Relaxed structures: P-3m1 NiTe2(0001) on I-42d ZnCN2(110)

8 cells of NiTe2(0001) on 3 of ZnCN2(110), with [1-100] along [1-1-1]; the film is strained by +0.9% and −3.0% in the plane and +1.7% along its normal. The learned potential PET-MAD placed the film on the substrate, for up to three pairs of terminations. DFT then relaxed up to 6 Å on each side of the interface, with the rest of the substrate held and the rest of the film rigid, and the same atoms of each slab alone.

The interface (36 C, 72 N, 24 Ni, 48 Te and 36 Zn atoms), relaxed in r2SCAN+rVV10:
216
Lattice="-2.7246 6.1467 0 -13.6229 -6.1467 0 0 0 46.08" pbc="T T F"
N -12.647 1.429 6.718
N -7.197 1.429 6.718
N -1.748 1.429 6.718
C -14.275 -4.321 6.946
C -11.551 1.826 6.946
C -6.102 1.826 6.946
N -13.116 -3.891 7.153
N -10.391 2.255 7.153
N -4.942 2.255 7.153
Zn -13.021 -2.035 7.534
Zn -7.572 -2.035 7.534
N -14.557 -0.874 7.469
N -9.108 -0.874 7.469
N -3.659 -0.874 7.469
Zn -4.847 4.112 7.534
Zn -11.581 -4.994 7.593
Zn -8.857 1.152 7.593
Zn -3.408 1.152 7.593
C -15.678 -1.209 7.823
C -10.229 -1.209 7.823
C -4.779 -1.209 7.823
N -11.334 -1.469 8.259
N -5.885 -1.469 8.259
N -3.16 4.678 8.259
N -11.38 -4.729 9.648
N -8.655 1.418 9.648
N -3.206 1.418 9.648
C -12.987 1.137 10.043
C -7.538 1.137 10.043
C -2.088 1.137 10.043
Zn -11.578 -1.175 10.243
Zn -6.129 -1.175 10.243
Zn -3.405 4.971 10.243
N -11.866 0.795 10.397
N -6.417 0.795 10.397
N -0.967 0.795 10.397
N -13.195 -2.3 10.492
N -7.746 -2.3 10.492
N -5.021 3.847 10.492
Zn -12.958 -4.306 10.736
Zn -10.234 1.841 10.736
Zn -4.785 1.841 10.736
C -14.302 -1.924 10.852
C -8.853 -1.924 10.852
C -6.128 4.223 10.852
N -15.405 -1.599 11.255
N -9.956 -1.599 11.255
N -4.506 -1.599 11.255
N -12.694 -4.532 12.723
N -9.97 1.614 12.723
N -4.52 1.614 12.723
C -11.579 -4.198 13.108
C -8.855 1.948 13.108
C -3.406 1.948 13.108
Zn -10.217 -1.816 13.241
Zn -4.768 -1.816 13.241
Zn -2.043 4.331 13.241
N -10.465 -3.813 13.442
N -7.74 2.333 13.442
N -2.291 2.333 13.442
N -11.827 -0.74 13.598
N -6.378 -0.74 13.598
N -3.654 5.407 13.598
Zn -11.579 1.258 13.799
Zn -6.13 1.257 13.799
Zn -0.681 1.258 13.799
C -12.942 -1.125 13.932
C -7.493 -1.125 13.932
C -4.768 5.022 13.932
N -14.056 -1.459 14.317
N -8.607 -1.459 14.317
N -5.883 4.688 14.317
N -14.056 -4.688 15.797
N -11.332 1.459 15.797
N -5.883 1.459 15.797
C -12.942 -5.022 16.182
C -10.217 1.125 16.182
C -4.768 1.125 16.182
Zn -14.304 -1.258 16.314
Zn -8.855 -1.258 16.314
Zn -3.406 -1.257 16.314
N -14.552 0.74 16.515
N -9.103 0.74 16.515
N -3.654 0.74 16.515
N -10.465 -2.333 16.671
N -7.74 3.813 16.671
N -2.291 3.813 16.671
Zn -10.217 -4.331 16.872
Zn -7.493 1.816 16.872
Zn -2.043 1.816 16.872
C -11.579 -1.948 17.005
C -6.13 -1.948 17.005
C -3.406 4.198 17.005
N -12.694 -1.615 17.39
N -7.245 -1.614 17.39
N -4.52 4.532 17.39
N -7.206 1.605 18.85
N -12.685 1.617 18.878
N -1.795 1.628 18.877
C -14.299 -4.204 19.261
C -11.575 1.935 19.277
C -6.104 1.946 19.26
Zn -12.963 -1.834 19.383
Zn -7.507 -1.834 19.378
Zn -4.787 4.34 19.386
N -13.183 -3.83 19.596
N -10.464 2.311 19.64
N -5.003 2.338 19.622
N -9.117 -0.757 19.701
N -14.551 -0.741 19.728
N -3.654 -0.713 19.735
Zn -8.823 1.219 19.882
Zn -11.576 -4.904 19.963
C -15.682 -1.094 20.041
C -10.238 -1.125 20.035
C -4.782 -1.088 20.032
Zn -3.38 1.27 20.001
N -11.351 -1.441 20.422
N -5.902 -1.406 20.396
N -3.183 4.763 20.416
N -8.534 1.477 21.871
N -11.279 -4.704 21.961
N -3.088 1.487 21.994
C -12.877 1.137 22.316
C -7.423 1.184 22.287
Zn -11.541 -1.269 22.443
Zn -6.082 -1.187 22.413
C -1.969 1.179 22.385
Zn -3.36 4.933 22.44
N -11.75 0.762 22.63
N -6.313 0.818 22.637
N -0.859 0.797 22.728
Zn -10.22 1.936 22.658
N -13.053 -2.388 22.934
N -7.603 -2.303 22.87
N -4.886 3.821 22.881
Zn -4.705 1.881 23.035
C -6.028 4.291 23.041
Zn -12.842 -4.332 23.116
C -14.199 -1.912 23.059
C -8.769 -1.899 23.071
N -9.879 -1.552 23.343
N -15.289 -1.47 23.278
N -4.391 -1.41 23.269
Te -12.242 -5.153 25.801
Te -8.793 -3.708 25.938
Te -8.456 0.188 25.924
Te -4.992 1.664 25.867
Te -5.414 -2.177 25.983
Te -11.871 -1.343 25.966
Te -1.972 -0.613 25.965
Te -1.661 3.175 25.97
Ni -10.99 -3.393 27.229
Ni -14.054 -1.095 27.219
Ni -7.59 -1.866 27.271
Ni -4.152 -0.35 27.266
Ni -10.63 0.449 27.283
Ni -0.753 1.194 27.284
Ni -7.216 1.963 27.267
Ni -3.815 3.497 27.267
Te -13.156 -3.113 28.537
Te -9.391 2.274 28.55
Te -9.764 -1.588 28.566
Te -6.338 -0.053 28.583
Te -12.827 0.729 28.561
Te -2.922 1.476 28.589
Te -5.987 3.783 28.575
Te -2.579 5.32 28.575
Te -12.252 -5.18 31.266
Te -8.846 -3.643 31.266
Te -5.44 -2.107 31.266
Te -11.911 -1.338 31.266
Te -2.035 -0.57 31.266
Te -8.505 0.198 31.266
Te -5.1 1.735 31.266
Te -1.694 3.272 31.266
Ni -11.015 -3.368 32.591
Ni -7.61 -1.831 32.591
Ni -14.081 -1.063 32.591
Ni -4.204 -0.294 32.591
Ni -10.675 0.474 32.591
Ni -0.798 1.242 32.591
Ni -7.269 2.011 32.591
Ni -3.863 3.547 32.591
Te -13.184 -3.094 33.914
Te -9.778 -1.558 33.914
Te -6.372 -0.021 33.914
Te -12.843 0.747 33.914
Te -2.966 1.516 33.914
Te -9.437 2.284 33.914
Te -6.032 3.821 33.914
Te -2.626 5.357 33.914
Te -12.313 -5.096 36.674
Te -8.907 -3.559 36.674
Te -5.502 -2.022 36.674
Te -11.973 -1.254 36.674
Te -2.096 -0.486 36.674
Te -8.567 0.283 36.674
Te -5.161 1.819 36.674
Te -1.755 3.356 36.674
Ni -11.079 -3.279 37.979
Ni -7.673 -1.742 37.979
Ni -14.144 -0.974 37.979
Ni -4.268 -0.205 37.979
Ni -10.739 0.563 37.979
Ni -0.862 1.331 37.979
Ni -7.333 2.1 37.979
Ni -3.927 3.636 37.979
Te -13.252 -2.996 39.331
Te -9.846 -1.46 39.331
Te -6.44 0.077 39.331
Te -12.911 0.845 39.331
Te -3.035 1.614 39.331
Te -9.505 2.382 39.331
Te -6.1 3.919 39.331
Te -2.694 5.455 39.331

The strained slab of P-3m1 NiTe2(0001) alone (24 Ni and 48 Te atoms), relaxed in r2SCAN+rVV10:
72
Lattice="-2.7246 6.1467 0 -13.6229 -6.1467 0 0 0 26.88" pbc="T T F"
Te -12.197 -5.219 6.74
Te -8.792 -3.682 6.74
Te -5.386 -2.145 6.74
Te -11.857 -1.377 6.74
Te -1.98 -0.609 6.74
Te -8.451 0.16 6.74
Te -5.045 1.696 6.74
Te -1.64 3.233 6.74
Ni -10.968 -3.397 8.082
Ni -7.562 -1.86 8.082
Ni -14.033 -1.092 8.082
Ni -4.157 -0.323 8.081
Ni -10.627 0.445 8.082
Ni -0.751 1.213 8.082
Ni -7.222 1.982 8.082
Ni -3.816 3.518 8.082
Te -13.144 -3.111 9.389
Te -9.738 -1.574 9.389
Te -6.333 -0.038 9.389
Te -12.803 0.73 9.389
Te -2.927 1.499 9.389
Te -9.398 2.267 9.389
Te -5.992 3.804 9.389
Te -2.586 5.341 9.389
Te -12.263 -5.112 12.116
Te -8.858 -3.576 12.116
Te -5.452 -2.039 12.116
Te -11.923 -1.271 12.116
Te -2.046 -0.502 12.116
Te -8.517 0.266 12.116
Te -5.111 1.803 12.116
Te -1.706 3.34 12.116
Ni -11.027 -3.3 13.441
Ni -7.621 -1.763 13.441
Ni -14.092 -0.995 13.441
Ni -4.216 -0.227 13.441
Ni -10.687 0.542 13.441
Ni -0.81 1.31 13.441
Ni -7.281 2.078 13.441
Ni -3.875 3.615 13.441
Te -13.195 -3.026 14.764
Te -9.79 -1.49 14.764
Te -6.384 0.047 14.764
Te -12.855 0.815 14.764
Te -2.978 1.583 14.764
Te -9.449 2.352 14.764
Te -6.043 3.889 14.764
Te -2.637 5.425 14.764
Te -12.325 -5.028 17.524
Te -8.919 -3.491 17.524
Te -5.513 -1.955 17.524
Te -11.984 -1.186 17.524
Te -2.108 -0.418 17.524
Te -8.579 0.35 17.524
Te -5.173 1.887 17.524
Te -1.767 3.424 17.524
Ni -11.091 -3.211 18.829
Ni -7.685 -1.674 18.829
Ni -14.156 -0.906 18.829
Ni -4.279 -0.137 18.829
Ni -10.75 0.631 18.829
Ni -0.874 1.399 18.829
Ni -7.345 2.167 18.829
Ni -3.939 3.704 18.829
Te -13.264 -2.929 20.181
Te -9.858 -1.392 20.181
Te -6.452 0.145 20.181
Te -12.923 0.913 20.181
Te -3.046 1.681 20.181
Te -9.517 2.45 20.181
Te -6.112 3.986 20.181
Te -2.706 5.523 20.181
